Relaxed structures from a DFT study of interstitial H near the interface of Si4O5N2 on Si(001)

They can include metastable forms and reference structures, such as a clean host or a free molecule. Learned potentials proposed many of the starting structures, and made any amorphous part.

A periodic cell (H13N44O108Si308, net moment 1 μB), relaxed in HSE06:
473
Lattice="11.5491 11.5491 0 -11.5491 11.5491 0 -0.5436 -0.5228 28.8671" pbc="T T T"
O -0.633 7.283 0.163
O -0.634 18.833 0.165
O -8.248 11.322 0.346
O 3.3 11.323 0.345
O -11.158 11.356 0.33
O 0.39 11.357 0.329
Si -1.251 11.42 0.523
Si 10.299 11.42 0.525
Si -2.247 3.832 0.575
O 5.144 6.034 0.612
Si -6.607 11.25 0.635
Si 4.941 11.251 0.633
Si -2.249 15.382 0.576
O 5.146 17.581 0.613
Si 2.197 3.567 0.663
Si -6.978 7.541 0.678
Si 4.573 7.543 0.677
Si 2.196 15.114 0.665
Si -6.367 14.841 0.832
Si 5.182 14.84 0.834
Si -2.073 7.448 1.002
Si 2.274 7.591 1.04
Si -2.075 18.998 1.003
Si 2.273 19.139 1.042
Si -9.705 11.355 1.139
Si 1.844 11.356 1.139
Si -1.985 13.339 1.831
Si 9.565 13.339 1.831
O -5.996 8.076 1.861
O 5.555 8.078 1.859
Si 1.797 5.529 2.039
Si -1.994 9.577 1.974
Si 9.555 9.577 1.975
Si 1.795 17.076 2.041
Si -6.067 13.011 2.139
Si 5.483 13.01 2.14
Si -6.084 16.79 2.05
Si 5.465 16.789 2.052
Si -2.168 5.517 2.227
Si -9.706 13.383 2.243
Si 1.842 13.383 2.244
Si -2.171 17.066 2.228
Si -6.017 9.667 2.301
Si 5.533 9.669 2.3
Si 1.816 9.428 2.396
Si 1.816 20.977 2.397
Si -3.97 13.274 3.268
Si 7.581 13.274 3.269
Si -0.19 1.865 3.422
Si -4.156 5.606 3.42
Si -0.146 5.565 3.431
Si -3.933 9.655 3.396
Si 7.617 9.656 3.397
Si -0.192 13.414 3.422
Si -0.149 17.111 3.433
Si -4.16 17.158 3.419
Si 3.647 5.564 3.519
Si -0.212 9.46 3.527
Si 3.647 17.116 3.519
Si -0.211 21.008 3.528
Si -7.849 13.277 3.641
Si 3.7 13.278 3.64
Si -7.861 9.572 3.753
Si 3.688 9.572 3.751
Si -4.051 7.612 4.707
Si 7.497 7.614 4.707
Si -4.059 15.205 4.734
Si 7.498 15.203 4.737
Si -0.194 7.501 4.818
Si -3.969 11.488 4.822
Si -0.188 11.455 4.79
Si 7.582 11.489 4.822
Si 11.364 11.454 4.79
Si -0.195 19.049 4.818
Si -0.167 3.713 4.861
Si 3.697 7.518 4.881
Si -7.85 15.239 4.924
Si 3.699 15.241 4.921
Si -0.174 15.259 4.865
Si 3.697 19.068 4.883
Si -7.908 11.454 5.062
Si 3.641 11.455 5.06
Si -2.144 7.538 6.136
Si -2.145 19.087 6.136
Si -2.13 3.713 6.156
Si 1.746 3.688 6.242
Si 1.734 7.538 6.189
Si -5.908 7.562 6.187
Si 5.639 7.561 6.186
Si -5.891 11.433 6.227
Si 5.658 11.434 6.224
Si -2.076 11.453 6.193
Si 9.477 11.453 6.193
Si -5.906 15.227 6.22
Si 1.745 15.241 6.237
Si 5.645 15.23 6.216
Si -2.145 15.262 6.156
Si 1.733 19.088 6.191
Si -9.883 11.441 6.26
Si 1.665 11.443 6.258
Si -2.13 5.637 7.538
Si -2.107 9.486 7.505
Si 1.708 9.481 7.534
Si 9.443 9.485 7.505
Si -2.135 17.187 7.539
Si 1.707 21.029 7.537
Si -2.084 1.811 7.559
Si 1.723 1.787 7.618
Si -5.901 5.634 7.553
Si 1.745 5.634 7.58
Si -5.931 9.487 7.553
Si 5.617 9.488 7.55
Si -5.926 13.323 7.598
Si 1.719 13.341 7.61
Si 5.627 13.327 7.59
Si -2.111 13.361 7.559
Si -5.903 17.182 7.553
Si 1.743 17.184 7.58
Si -4.014 5.642 8.944
Si -0.196 5.64 8.922
Si 3.697 5.639 8.915
Si -7.901 9.503 8.868
Si -4.009 9.499 8.908
Si -0.195 9.496 8.894
Si 3.648 9.506 8.865
Si 7.539 9.499 8.902
Si -7.871 13.31 8.925
Si -4.018 13.318 8.947
Si 3.678 13.313 8.913
Si 7.55 13.335 8.918
Si -0.205 13.358 8.933
Si -4.018 17.188 8.947
Si -0.2 17.194 8.921
Si 3.697 17.191 8.914
Si -0.196 21.044 8.9
Si -0.186 1.79 8.961
Si -7.891 7.605 10.25
Si 3.659 7.605 10.246
Si -0.178 -0.154 10.31
Si -4.023 3.696 10.267
Si -0.172 3.708 10.295
Si -4.015 7.593 10.276
Si -0.175 7.597 10.264
Si 7.527 7.592 10.275
Si -7.891 11.386 10.283
Si -4.027 11.396 10.32
Si -0.199 11.421 10.268
Si 3.659 11.394 10.273
Si 7.544 11.421 10.277
Si -7.866 15.235 10.264
Si -4.034 15.243 10.278
Si 3.683 15.235 10.256
Si -0.183 15.262 10.286
Si -0.182 19.147 10.268
Si -2.111 3.651 11.611
Si 1.772 3.673 11.639
Si -2.083 7.611 11.624
Si 1.747 7.567 11.643
Si -5.965 7.674 11.6
Si 5.577 7.668 11.601
Si 1.731 11.425 11.631
Si 5.594 11.433 11.61
Si -5.956 15.247 11.634
Si -2.116 15.202 11.613
Si 1.764 15.227 11.623
Si 5.602 15.249 11.616
Si 1.741 19.122 11.644
Si -2.094 19.161 11.626
Si -9.789 11.385 11.681
Si -5.986 11.396 11.659
Si -2.089 11.397 11.671
Si 9.449 11.397 11.672
Si -2.064 5.619 12.837
Si -6.01 5.71 12.832
Si -2.074 17.169 12.841
Si 5.533 5.71 12.857
Si -2.112 1.762 13.042
Si 1.754 5.602 12.971
Si 1.745 9.52 12.993
Si 5.668 9.578 13.033
Si -5.989 13.314 13.015
Si -2.103 13.311 13.041
Si 1.739 13.325 13.04
Si 5.566 13.326 13.002
Si 1.752 17.155 12.951
Si 1.745 1.76 13.054
Si -9.751 9.469 13.075
Si -5.934 9.531 13.108
Si -2.094 9.497 13.071
Si 9.439 9.497 13.073
Si -4.034 5.779 14.025
Si -4.038 17.317 14.045
Si 3.701 9.864 14.212
Si -0.214 16.994 14.241
Si -0.215 5.43 14.251
Si 3.69 5.651 14.322
Si 3.693 17.263 14.289
Si -0.193 1.695 14.422
Si -0.145 9.417 14.399
Si -4.061 13.26 14.364
Si -0.185 13.266 14.427
Si 7.478 13.282 14.371
Si -7.881 13.352 14.434
Si 3.668 13.447 14.409
Si -0.159 20.967 14.392
Si -7.839 9.465 14.52
Si -3.989 9.624 14.506
Si 7.546 9.624 14.519
Si -4.229 3.869 15.273
Si -4.213 15.386 15.272
Si -0.112 7.351 15.533
H 3.676 8.638 15.476
Si -0.136 18.913 15.527
Si -4.013 7.543 15.575
Si 7.508 7.535 15.594
Si 3.596 15.416 15.725
Si -0.29 3.585 15.82
Si 3.59 3.787 15.752
Si -11.739 11.308 15.803
Si -0.188 11.319 15.795
Si -7.821 11.446 15.813
Si 3.728 11.575 15.79
Si -0.267 15.17 15.824
Si -7.811 7.486 15.867
Si -3.931 11.529 16.05
Si 7.617 11.541 16.049
Si 3.72 7.188 16.116
Si -2.496 3.857 16.74
Si -2.483 15.4 16.745
Si -2.063 7.07 16.769
Si -5.916 15.932 16.789
Si 5.614 16.005 16.781
Si -2.076 18.618 16.775
Si -5.761 6.803 16.938
Si 1.685 18.433 16.918
Si 5.832 6.706 17.003
Si 1.611 6.774 17.011
Si -9.808 11.727 17.02
Si 1.734 11.752 17.01
H -9.833 13.227 17.011
H 1.675 13.25 17.03
Si 1.653 4.311 17.076
Si 1.693 15.935 17.057
Si -5.977 11.495 17.308
Si 5.569 11.52 17.292
N -2.251 5.418 17.414
N -2.265 16.966 17.422
Si -1.871 11.505 17.468
Si 9.675 11.503 17.472
O -3.265 2.75 17.759
O -3.245 14.286 17.762
O -6.198 10.098 18.201
O 5.328 10.117 18.169
O 1.382 19.387 18.228
O 1.329 7.797 18.269
O -5.512 15.452 18.34
O 6.026 15.494 18.322
N -1.794 7.628 18.405
O -2.079 10.224 18.442
O 9.467 10.22 18.445
N -5.896 12.867 18.433
N 5.638 12.89 18.422
N -1.79 19.173 18.409
O -1.311 1.101 18.536
O 6.327 6.912 18.545
O -5.248 6.974 18.493
O -1.306 12.652 18.531
O 1.979 15.261 18.537
O 1.964 3.659 18.553
Si -4.639 14.112 18.6
Si 6.887 14.144 18.592
Si -1.85 6.006 18.95
Si -1.847 17.551 18.954
Si 1.841 11.494 19.349
Si -2.164 8.935 19.413
Si -9.705 11.488 19.361
Si -2.16 20.479 19.416
O -0.419 5.455 19.473
O 3.404 8.664 19.538
Si -7.122 9.933 19.549
Si 4.416 9.937 19.525
O -0.415 16.997 19.467
O -8.13 8.66 19.567
N -7.989 11.437 19.61
N 3.553 11.443 19.602
Si 1.801 8.362 19.7
Si 1.814 19.914 19.685
Si -7.008 12.857 19.794
Si 4.533 12.864 19.786
Si -4.406 7.062 19.878
N 1.044 13.034 19.937
Si -4.384 18.599 19.922
Si -0.686 1.299 20.04
N 1.04 1.466 19.962
Si 1.914 3.017 20.042
N -3.746 8.664 20.015
N 7.807 8.661 20.019
N 1.191 9.986 20.049
Si -0.68 12.862 20.032
Si 1.921 14.587 20.015
N -3.063 5.925 20.128
N -10.355 9.981 20.051
O -4.128 13.835 20.098
O 7.391 13.859 20.094
N -3.042 17.47 20.148
N -8.072 14.053 20.578
N 3.478 14.066 20.562
O 1.366 7.096 20.709
O -1.17 9.025 20.744
O 1.364 18.645 20.677
O -1.164 20.562 20.745
Si 0.444 5.7 20.83
O -6.135 9.703 20.805
O 5.409 9.697 20.775
O -3.987 11.233 20.836
O 7.546 11.241 20.816
Si 0.45 17.25 20.82
O -1.406 2.469 20.906
H -5.409 6.836 20.922
O -0.934 11.535 20.905
O 10.605 11.518 20.908
O -1.399 14.03 20.904
O 1.319 4.286 20.97
H 6.163 6.84 20.969
O 1.327 15.841 20.962
Si -4.535 9.732 21.076
Si 7.006 9.737 21.064
Si -0.096 10.188 21.176
Si -4.497 12.723 21.238
Si 7.036 12.731 21.225
Si -0.093 21.727 21.178
N -6.177 12.707 21.339
N 5.358 12.703 21.333
Si -2.537 5.643 21.735
Si -2.517 17.192 21.752
N -0.803 5.873 22.038
N -0.785 17.424 22.042
H -8.628 12.041 22.092
H 2.893 12.065 22.08
Si -7.665 13.144 22.076
Si 3.872 13.155 22.065
O -2.912 4.147 22.215
O -2.9 15.699 22.233
Si -2.303 2.659 22.266
Si -2.291 14.209 22.271
O 7.978 13.205 22.447
O -3.559 13.207 22.459
O -3.468 6.677 22.564
O -4.246 9.249 22.606
O 7.29 9.256 22.597
O -3.448 18.237 22.571
O -11.002 10.36 22.668
O 0.542 10.365 22.667
Si -4.335 7.8 23.323
Si 7.219 7.808 23.322
O -5.921 7.419 23.378
O 5.635 7.416 23.378
O -1.397 2.429 23.575
O -7.594 13.583 23.645
O 3.95 13.586 23.637
O -1.379 13.974 23.573
H 1.25 4.735 23.734
Si -0.599 6.163 23.727
H 1.263 16.292 23.741
Si -0.586 17.718 23.732
O -0.758 7.744 24.088
O -0.75 19.298 24.09
Si -10.542 10.885 24.16
Si 1.009 10.883 24.16
N 0.847 5.457 24.315
O 3.23 8.079 24.348
N 0.857 17.011 24.322
H -4.476 4.372 24.356
O -8.323 8.081 24.353
O -9.043 11.492 24.371
O 2.51 11.49 24.365
H -4.47 15.927 24.352
O -1.915 5.537 24.457
O -1.906 17.094 24.458
O 0.042 0.541 24.616
O 0.049 12.088 24.629
Si -6.843 7.507 24.704
Si 4.709 7.506 24.702
Si -1.067 1.656 24.95
N -3.73 7.745 24.925
Si -7.965 12.587 24.917
Si 3.583 12.59 24.911
N -3.726 19.302 24.924
Si -1.062 13.204 24.953
N 0.882 9.477 25.123
N 0.882 21.032 25.13
N -4.44 4.95 25.182
N -4.435 16.505 25.179
Si -3.171 6.089 25.322
Si -3.166 17.644 25.319
O -6.941 6.026 25.391
O 4.61 6.026 25.389
Si -0.64 8.751 25.358
O -6.641 11.807 25.427
O 4.909 11.813 25.424
Si -0.639 20.304 25.362
Si 2.196 8.49 25.549
O -1.762 9.902 25.468
O 9.786 9.905 25.47
Si -9.354 8.494 25.555
O -2.335 12.458 25.619
O 9.213 12.46 25.622
N -6.178 8.617 25.837
N 5.372 8.619 25.834
O -0.539 2.767 25.986
Si 1.342 5.54 25.966
Si -4.497 8.83 26.043
Si 7.052 8.834 26.044
N -4.28 10.552 26.041
N 7.268 10.555 26.042
O -0.543 14.317 25.99
Si 1.346 17.093 25.975
O -8.503 13.506 26.133
O 3.044 13.509 26.127
Si -5.811 5.145 26.183
O 1.807 7.065 26.217
Si -5.807 16.695 26.18
O 1.808 18.62 26.227
Si -2.651 11.01 26.268
Si 8.897 11.012 26.27
O 2.473 4.464 26.39
O 2.474 16.016 26.399
O -0.65 7.906 26.73
O -8.594 9.368 26.667
O 2.953 9.363 26.664
Si -5.628 11.463 26.663
Si 5.919 11.466 26.662
O -0.65 19.458 26.733
N -6.449 15.227 26.806
N 5.098 15.226 26.809
N -2.675 6.165 26.942
N -2.674 17.718 26.941
N -0.002 5.244 27.008
Si -8.144 14.841 27.016
Si 3.404 14.839 27.018
N -0.001 16.796 27.011
Si -7.101 9.098 27.189
Si 4.447 9.098 27.186
O -5.083 12.845 27.309
O 6.465 12.846 27.311
Si -0.402 3.606 27.352
O -5.245 6.029 27.432
Si -1.086 6.506 27.428
Si -0.402 15.157 27.355
O -5.244 17.578 27.431
Si -1.086 18.058 27.43
O -4.097 8.379 27.556
O 7.451 8.381 27.556
Si -3.915 6.798 27.949
N -6.459 10.537 27.893
N 5.086 10.539 27.889
O -2.33 11.013 27.86
O 9.218 11.013 27.862
Si -5.48 14.299 27.94
Si 6.069 14.299 27.942
Si -3.915 18.349 27.948
O 0.709 2.839 28.224
O -7.179 7.897 28.248
O 4.372 7.898 28.247
O 0.709 14.389 28.225
O -1.677 3.581 28.309
O -1.676 15.136 28.314
O -4.127 3.423 28.508
H 1.214 7.301 28.549
O -4.126 14.971 28.505
H 1.211 18.851 28.553
N -8.365 14.546 28.731
N 3.184 14.541 28.732

A periodic cell (H13N44O108Si308, charge -1), relaxed in HSE06:
473
Lattice="11.5491 11.5491 0 -11.5491 11.5491 0 -0.5436 -0.5228 28.8671" pbc="T T T"
O -0.638 7.278 0.166
O -0.637 18.833 0.156
O -8.25 11.318 0.347
O 3.3 11.318 0.345
O -11.16 11.353 0.329
O 0.389 11.351 0.328
Si -1.252 11.418 0.522
Si 10.297 11.416 0.523
Si -2.251 3.828 0.574
O 5.15 6.03 0.615
Si -6.609 11.248 0.635
Si 4.941 11.247 0.632
Si -2.25 15.381 0.579
O 5.146 17.579 0.615
Si 2.198 3.564 0.666
Si -6.978 7.538 0.679
Si 4.575 7.538 0.678
Si 2.191 15.112 0.661
Si -6.366 14.84 0.833
Si 5.178 14.838 0.832
Si -2.078 7.445 1.004
Si 2.275 7.584 1.043
Si -2.077 18.995 0.997
Si 2.272 19.133 1.044
Si -9.707 11.352 1.141
Si 1.843 11.35 1.139
Si -1.985 13.336 1.832
Si 9.563 13.335 1.831
O -5.993 8.075 1.858
O 5.556 8.075 1.86
Si 1.797 5.523 2.046
Si -1.994 9.574 1.975
Si 9.554 9.573 1.974
Si 1.793 17.07 2.043
Si -6.067 13.009 2.139
Si 5.481 13.008 2.138
Si -6.083 16.786 2.055
Si 5.464 16.784 2.054
Si -2.17 5.511 2.229
Si -9.706 13.379 2.245
Si 1.841 13.379 2.241
Si -2.172 17.066 2.229
Si -6.016 9.665 2.303
Si 5.532 9.665 2.302
Si 1.816 9.423 2.397
Si 1.815 20.973 2.398
Si -3.969 13.269 3.271
Si 7.579 13.268 3.27
Si -0.191 1.86 3.424
Si -4.157 5.598 3.424
Si -0.149 5.556 3.437
Si -3.932 9.65 3.4
Si 7.616 9.65 3.399
Si -0.191 13.408 3.423
Si -0.151 17.106 3.437
Si -4.157 17.15 3.427
Si 3.649 5.56 3.524
Si -0.211 9.453 3.529
Si 3.646 17.108 3.522
Si -0.212 21.002 3.529
Si -7.848 13.273 3.641
Si 3.698 13.271 3.639
Si -7.861 9.567 3.753
Si 3.689 9.566 3.754
Si -4.05 7.606 4.71
Si 7.497 7.608 4.712
Si -4.052 15.196 4.744
Si 7.496 15.195 4.742
Si -0.194 7.495 4.822
Si -0.184 11.448 4.793
Si 11.363 11.448 4.792
Si -3.966 11.483 4.825
Si 7.581 11.483 4.825
Si -0.195 19.044 4.822
Si -0.172 3.702 4.87
Si 3.698 7.514 4.887
Si -7.849 15.233 4.927
Si 3.699 15.231 4.925
Si -0.171 15.251 4.868
Si 3.697 19.062 4.885
Si -7.907 11.449 5.062
Si 3.641 11.449 5.063
Si -2.143 7.529 6.141
Si -2.144 19.08 6.14
Si -2.136 3.698 6.169
Si 1.746 3.683 6.244
Si 1.735 7.533 6.196
Si -5.908 7.555 6.19
Si 5.641 7.555 6.194
Si -5.89 11.428 6.228
Si -2.072 11.444 6.197
Si 5.658 11.426 6.229
Si 9.476 11.445 6.197
Si -5.904 15.222 6.224
Si -2.134 15.245 6.168
Si 1.746 15.23 6.244
Si 5.643 15.218 6.222
Si 1.735 19.082 6.194
Si -9.882 11.436 6.261
Si 1.667 11.434 6.263
Si -2.129 5.627 7.543
Si -2.102 9.477 7.51
Si 1.71 9.474 7.543
Si 9.443 9.479 7.51
Si -2.131 17.177 7.539
Si 1.71 21.024 7.539
Si 1.723 1.781 7.619
Si -5.902 5.625 7.554
Si 1.746 5.627 7.585
Si -5.929 9.483 7.556
Si 5.617 9.482 7.559
Si -5.923 13.317 7.6
Si -2.094 13.341 7.578
Si 1.724 13.329 7.62
Si 5.626 13.316 7.601
Si 9.452 13.342 7.578
Si -5.901 17.175 7.562
Si 1.746 17.176 7.583
Si -4.016 5.628 8.946
Si -0.195 5.634 8.928
Si 3.697 5.639 8.923
Si -7.898 9.498 8.871
Si -4.006 9.492 8.909
Si -0.193 9.483 8.905
Si 3.65 9.497 8.877
Si 7.541 9.488 8.91
Si -7.87 13.306 8.925
Si -4.012 13.31 8.947
Si 3.679 13.3 8.927
Si -0.198 17.185 8.921
Si 3.7 17.183 8.917
Si -0.193 21.039 8.901
Si -0.186 1.783 8.963
Si -0.185 13.327 8.965
Si 7.536 13.308 8.95
Si -4.01 17.177 8.951
Si -0.176 -0.158 10.312
Si -4.025 3.686 10.278
Si -0.172 3.701 10.297
Si -7.886 7.599 10.253
Si -4.016 7.582 10.271
Si -0.168 7.587 10.275
Si 3.658 7.6 10.263
Si 7.529 7.58 10.277
Si -7.887 11.383 10.285
Si -4.02 11.392 10.322
Si -0.169 11.383 10.315
Si 3.661 11.382 10.292
Si 7.521 11.386 10.321
Si -7.864 15.231 10.263
Si -4.023 15.231 10.281
Si 3.688 15.228 10.26
Si -0.176 15.252 10.288
Si -0.176 19.141 10.266
Si -2.109 3.65 11.62
Si 1.772 3.673 11.639
Si -2.09 7.602 11.616
Si -5.96 7.663 11.602
Si 5.586 7.677 11.608
Si -5.949 15.242 11.628
Si -2.105 15.191 11.621
Si 1.768 15.221 11.623
Si 5.601 15.232 11.63
Si 1.745 19.118 11.644
Si -2.087 19.16 11.619
Si 1.745 7.585 11.667
Si -9.786 11.385 11.684
Si -5.979 11.391 11.659
Si -2.088 11.393 11.684
Si 1.763 11.356 11.693
Si 5.57 11.367 11.666
Si 9.454 11.395 11.68
Si -2.058 5.62 12.845
Si -6.002 5.701 12.84
Si 5.533 5.706 12.836
Si -2.064 17.169 12.832
Si 1.765 5.605 12.964
Si -5.98 13.312 13.009
Si 1.743 13.309 13.021
Si 5.569 13.295 13.004
Si 1.766 17.151 12.952
Si -2.108 1.763 13.052
Si 1.749 1.764 13.053
Si -9.748 9.468 13.075
Si -5.931 9.525 13.107
Si -2.102 9.484 13.06
Si 1.856 9.465 13.122
Si 5.558 9.517 13.133
Si 9.438 9.495 13.069
Si -2.09 13.306 13.066
Si -4.026 5.77 14.037
Si -4.034 17.332 14.021
Si -0.205 17.004 14.233
Si -0.202 5.464 14.256
Si 3.701 5.7 14.314
Si 3.705 17.268 14.294
Si -0.184 1.72 14.43
Si -0.155 9.428 14.37
Si -4.065 13.28 14.375
Si -0.153 13.272 14.444
Si 7.479 13.275 14.38
Si -7.871 13.372 14.426
Si 3.66 13.446 14.372
Si -0.159 20.977 14.387
Si -7.835 9.472 14.52
Si -3.99 9.62 14.506
Si 7.534 9.623 14.49
Si 3.721 9.649 14.628
Si -4.211 3.86 15.292
Si -4.223 15.42 15.268
Si -0.103 7.389 15.544
Si -0.124 18.923 15.518
Si -4.008 7.541 15.582
Si 7.524 7.548 15.572
Si 3.613 3.817 15.726
Si 3.607 15.402 15.705
Si -0.262 3.625 15.825
Si 3.74 7.538 15.829
Si -11.741 11.324 15.796
Si -0.209 11.319 15.79
Si -7.822 11.461 15.803
Si -0.261 15.185 15.819
Si -7.8 7.493 15.864
Si -3.941 11.536 16.046
Si 7.602 11.524 16.041
Si 3.611 12.026 16.202
Si -2.485 15.417 16.729
Si -2.474 3.866 16.761
Si -2.048 7.084 16.771
Si -5.931 16.009 16.779
Si 5.617 15.983 16.787
Si -2.07 18.632 16.755
Si -5.757 6.787 16.938
Si 5.763 6.814 16.927
Si 1.726 6.861 16.926
Si 1.695 18.435 16.904
Si 1.711 4.369 17.044
H 1.932 9.572 16.996
Si 1.715 11.044 17.039
Si -9.809 11.74 17.008
H -9.83 13.239 17.011
Si 1.708 15.937 17.033
H 3.41 13.287 17.146
Si -5.983 11.515 17.3
Si 5.586 11.535 17.345
N -2.239 5.435 17.419
N -2.262 16.98 17.402
Si -1.887 11.51 17.458
Si 9.667 11.514 17.46
O -3.259 14.312 17.747
O -3.229 2.786 17.813
O -6.195 10.122 18.203
O 5.359 10.105 18.19
O 1.389 19.388 18.215
O 1.403 7.667 18.324
O -5.514 15.502 18.322
O 6.024 15.476 18.329
N -1.785 7.642 18.411
O -2.086 10.234 18.442
O 9.476 10.233 18.438
N -5.91 12.899 18.415
N -1.792 19.187 18.394
O -1.314 1.107 18.531
O 1.975 3.713 18.54
O -5.25 6.968 18.496
O 6.296 6.985 18.482
O -1.333 12.663 18.519
N 5.755 12.855 18.518
O 1.961 15.264 18.514
Si -4.655 14.15 18.581
Si 6.924 14.159 18.647
Si -1.857 17.566 18.934
Si -1.841 6.021 18.954
Si -9.707 11.5 19.344
Si 1.837 11.464 19.337
Si -2.167 8.945 19.414
Si -2.162 20.492 19.403
O -0.416 5.465 19.485
Si -7.125 9.948 19.545
Si 4.428 9.937 19.533
O -0.431 17.004 19.456
O -8.129 8.671 19.56
O 3.431 8.652 19.57
N 3.56 11.443 19.593
N -7.993 11.452 19.604
Si 1.833 8.329 19.726
Si 1.814 19.919 19.672
Si -7.014 12.876 19.779
Si 4.546 12.864 19.785
N 1.041 1.486 19.937
Si -4.406 7.066 19.877
N 1.052 13.026 19.881
Si -4.411 18.632 19.864
Si -0.685 1.312 20.031
Si 1.915 3.04 20.016
N -3.754 8.671 20.01
N 7.803 8.684 20.005
N -10.355 9.988 20.038
Si -0.671 12.856 20.004
Si 1.925 14.58 19.985
N -3.059 5.934 20.13
N 1.213 9.946 20.094
O -4.143 13.857 20.08
N -3.066 17.493 20.118
O 7.41 13.931 20.169
N -8.074 14.071 20.563
N 3.478 14.07 20.553
O 1.361 18.647 20.663
O -1.167 20.573 20.736
Si 0.448 5.702 20.84
O 1.374 7.091 20.764
O -1.188 9.03 20.756
O -6.142 9.715 20.805
O 5.415 9.718 20.796
O -3.995 11.244 20.823
O 7.552 11.267 20.83
Si 0.446 17.249 20.8
O -1.404 2.474 20.911
H -5.404 6.841 20.926
H 6.143 6.858 20.916
O -0.907 11.529 20.881
O 10.617 11.531 20.903
O -1.384 14.019 20.892
O 1.319 15.837 20.937
O 1.317 4.285 20.972
Si -4.541 9.741 21.069
Si 7.013 9.759 21.062
Si -0.09 10.174 21.182
Si -4.503 12.738 21.216
Si 7.032 12.755 21.249
Si -0.091 21.734 21.164
N -6.182 12.72 21.326
N 5.353 12.715 21.355
Si -2.537 5.644 21.735
Si -2.532 17.202 21.719
N -0.806 5.871 22.046
N -0.795 17.432 22.022
H -8.64 12.061 22.081
H 2.875 12.08 22.076
Si -7.671 13.159 22.06
Si 3.861 13.165 22.061
O -2.912 4.153 22.226
Si -2.284 14.212 22.248
O -2.892 15.702 22.198
Si -2.305 2.662 22.27
O -3.558 13.216 22.436
O 7.982 13.204 22.48
O -3.465 6.681 22.57
O -4.249 9.256 22.6
O 7.306 9.26 22.591
O -3.464 18.229 22.561
O -11 10.358 22.658
O 0.513 10.369 22.688
Si -4.334 7.808 23.319
Si 7.216 7.812 23.307
O -5.92 7.424 23.377
O 5.629 7.429 23.371
O -1.39 2.44 23.577
O -7.595 13.587 23.635
O 3.93 13.593 23.638
O -1.387 13.974 23.564
H 1.254 4.742 23.734
Si -0.601 6.162 23.73
H 1.264 16.301 23.721
Si -0.596 17.717 23.712
O -0.758 7.744 24.095
Si -10.543 10.884 24.149
O -0.757 19.298 24.081
Si 0.999 10.887 24.169
N 0.845 5.456 24.32
O -8.323 8.083 24.347
H -4.476 15.929 24.343
N 0.847 17.009 24.309
H -4.476 4.376 24.354
O 3.224 8.081 24.351
O -9.044 11.494 24.363
O 2.503 11.487 24.37
O -1.911 17.092 24.447
O -1.914 5.539 24.467
O 0.04 0.538 24.61
O 0.047 12.096 24.645
Si -6.844 7.509 24.701
Si 4.706 7.51 24.696
Si -1.065 1.657 24.945
N -3.733 7.75 24.925
Si -7.967 12.591 24.907
Si 3.576 12.591 24.908
Si -1.073 13.208 24.947
N -3.731 19.301 24.913
N 0.878 9.48 25.136
N 0.88 21.031 25.12
N -4.443 4.953 25.181
N -4.438 16.503 25.172
Si -3.174 6.093 25.321
Si -3.17 17.645 25.307
O -6.944 6.028 25.387
O 4.611 6.027 25.381
Si -0.643 8.751 25.364
O -6.645 11.809 25.423
O 4.903 11.815 25.421
Si -0.642 20.303 25.352
Si -9.358 8.493 25.547
O -1.766 9.902 25.472
O 9.783 9.904 25.466
Si 2.192 8.491 25.554
O -2.346 12.458 25.611
O 9.215 12.461 25.621
N -6.182 8.618 25.837
N 5.37 8.618 25.832
O -0.534 2.76 25.989
Si 1.339 5.54 25.969
Si -4.501 8.831 26.044
Si 7.051 8.834 26.035
N -4.285 10.552 26.043
N 7.265 10.556 26.037
O -0.565 14.324 25.988
Si 1.339 17.091 25.96
O -8.504 13.51 26.124
O 3.04 13.505 26.131
Si -5.814 5.146 26.18
O 1.802 7.066 26.222
Si -5.809 16.695 26.174
O 1.804 18.616 26.215
Si -2.656 11.012 26.267
Si 8.896 11.012 26.266
O 2.471 4.467 26.396
O 2.469 16.014 26.388
O -0.656 7.906 26.736
O -8.601 9.363 26.665
O 2.953 9.359 26.67
Si -5.635 11.463 26.661
Si 5.915 11.466 26.657
O -0.651 19.459 26.724
N -6.45 15.228 26.804
N 5.094 15.227 26.806
N -2.681 6.167 26.944
N -2.676 17.719 26.93
N -0.006 5.243 27.01
Si -8.145 14.841 27.015
Si 3.399 14.839 27.014
N -0.004 16.797 27.003
Si -7.107 9.096 27.188
Si 4.449 9.095 27.187
O -5.09 12.845 27.308
O 6.461 12.846 27.307
Si -0.404 3.603 27.354
O -5.251 6.029 27.432
Si -1.092 6.504 27.43
Si -0.408 15.161 27.353
O -5.245 17.577 27.426
Si -1.089 18.058 27.421
O 7.451 8.38 27.548
O -4.103 8.38 27.558
N -6.466 10.536 27.89
N 5.087 10.537 27.888
O -2.332 11.018 27.859
O 9.217 11.01 27.859
Si -5.481 14.3 27.939
Si 6.064 14.299 27.94
Si -3.915 18.348 27.94
Si -3.92 6.799 27.951
O 0.707 2.84 28.23
O -7.185 7.896 28.249
O 4.376 7.894 28.247
O 0.707 14.389 28.217
O -1.682 3.576 28.307
O -1.673 15.145 28.323
O -4.132 3.421 28.508
O -4.124 14.967 28.501
H 1.213 7.29 28.552
H 1.214 18.841 28.551
N -8.365 14.542 28.73
N 3.18 14.544 28.73
